Relaxed surfaces of LiAsSb2O8 (Cmmm)

Miller indices refer to the conventional cell with roughly a = 6.5 Å, b = 6.3 Å, c = 6.1 Å. A slab's termination, or an adsorbate's site, needn't be the most stable one. Unless it was free, the lattice is the bulk crystal's, which may come from another functional.

A (100) slab (4 As, 4 Li, 32 O and 8 Sb atoms), relaxed in r2SCAN+rVV10:
48
Lattice="6.0989 0 0 0 6.2707 0 0 0 26.7097" pbc="T T F"
O 0 0 7.046
O 3.049 0 7.096
Sb 1.519 0 8.292
Sb 4.58 0 8.292
O 1.704 1.985 8.385
O 4.395 1.985 8.385
O 1.704 4.286 8.385
O 4.395 4.286 8.385
Li 0 3.135 8.556
As 3.049 3.135 8.636
O 0 0 9.582
O 3.049 0 9.773
O 3.049 3.135 10.427
O 0 3.135 10.517
Li 0 0 11.592
As 3.049 0 11.609
O 1.682 1.187 11.706
O 4.417 1.187 11.706
O 1.682 5.084 11.706
O 4.417 5.084 11.706
Sb 1.492 3.135 11.8
Sb 4.607 3.135 11.8
O 0 3.135 13.061
O 3.049 3.135 13.077
O 0 0 13.648
O 3.049 0 13.632
Sb 1.492 0 14.91
Sb 4.607 0 14.91
O 1.682 1.949 15.004
O 4.417 1.949 15.004
O 1.682 4.322 15.004
O 4.417 4.322 15.004
Li 0 3.135 15.118
As 3.049 3.135 15.101
O 0 0 16.193
O 3.049 0 16.283
O 3.049 3.135 16.937
O 0 3.135 17.128
As 3.049 0 18.074
Li 0 0 18.154
O 1.704 1.15 18.325
O 4.395 1.15 18.325
O 1.704 5.12 18.325
O 4.395 5.12 18.325
Sb 1.519 3.135 18.418
Sb 4.58 3.135 18.418
O 3.049 3.135 19.614
O 0 3.135 19.664

A (100) slab (6 As, 6 Li, 48 O and 12 Sb atoms), relaxed in r2SCAN+rVV10 with the first 24 atoms held:
72
Lattice="6.0989 0 0 0 6.2707 0 0 0 33.2219" pbc="T T F"
O 0 0 13.717
O 3.049 0 13.652
Sb 1.499 0 14.983
Sb 4.6 0 14.983
O 1.685 1.954 14.983
O 4.414 1.954 14.983
Li 0 3.135 14.983
As 3.049 3.135 14.983
O 1.685 4.317 14.983
O 4.414 4.317 14.983
O 0 0 16.248
O 3.049 0 16.314
O 3.049 3.135 16.908
O 0 3.135 16.974
Li 0 0 18.239
As 3.049 0 18.239
O 1.685 1.182 18.239
O 4.414 1.182 18.239
Sb 1.499 3.135 18.239
Sb 4.6 3.135 18.239
O 1.685 5.089 18.239
O 4.414 5.089 18.239
O 0 3.135 19.505
O 3.049 3.135 19.57
O 0 0 7.078
O 3.049 0 7.125
Sb 1.521 0 8.323
Sb 4.578 0 8.323
O 1.703 1.986 8.394
O 4.396 1.986 8.394
O 1.703 4.284 8.394
O 4.396 4.284 8.394
Li 0 3.135 8.535
As 3.049 3.135 8.632
O 0 0 9.613
O 3.049 0 9.802
O 3.049 3.135 10.427
O 0 3.135 10.491
Li 0 0 11.654
As 3.049 0 11.661
O 1.679 1.19 11.721
O 4.42 1.19 11.721
O 1.679 5.08 11.721
O 4.42 5.08 11.721
Sb 1.487 3.135 11.774
Sb 4.612 3.135 11.774
O 0 3.135 13.032
O 3.049 3.135 13.063
O 0 0 20.19
O 3.049 0 20.159
Sb 1.487 0 21.448
Sb 4.612 0 21.448
O 1.679 1.945 21.501
O 4.42 1.945 21.501
O 1.679 4.326 21.501
O 4.42 4.326 21.501
Li 0 3.135 21.568
As 3.049 3.135 21.561
O 0 0 22.731
O 3.049 0 22.795
O 3.049 3.135 23.42
O 0 3.135 23.609
As 3.049 0 24.59
Li 0 0 24.687
O 1.703 1.149 24.828
O 4.396 1.149 24.828
O 1.703 5.122 24.828
O 4.396 5.122 24.828
Sb 1.521 3.135 24.898
Sb 4.578 3.135 24.898
O 0 3.135 26.144
O 3.049 3.135 26.097
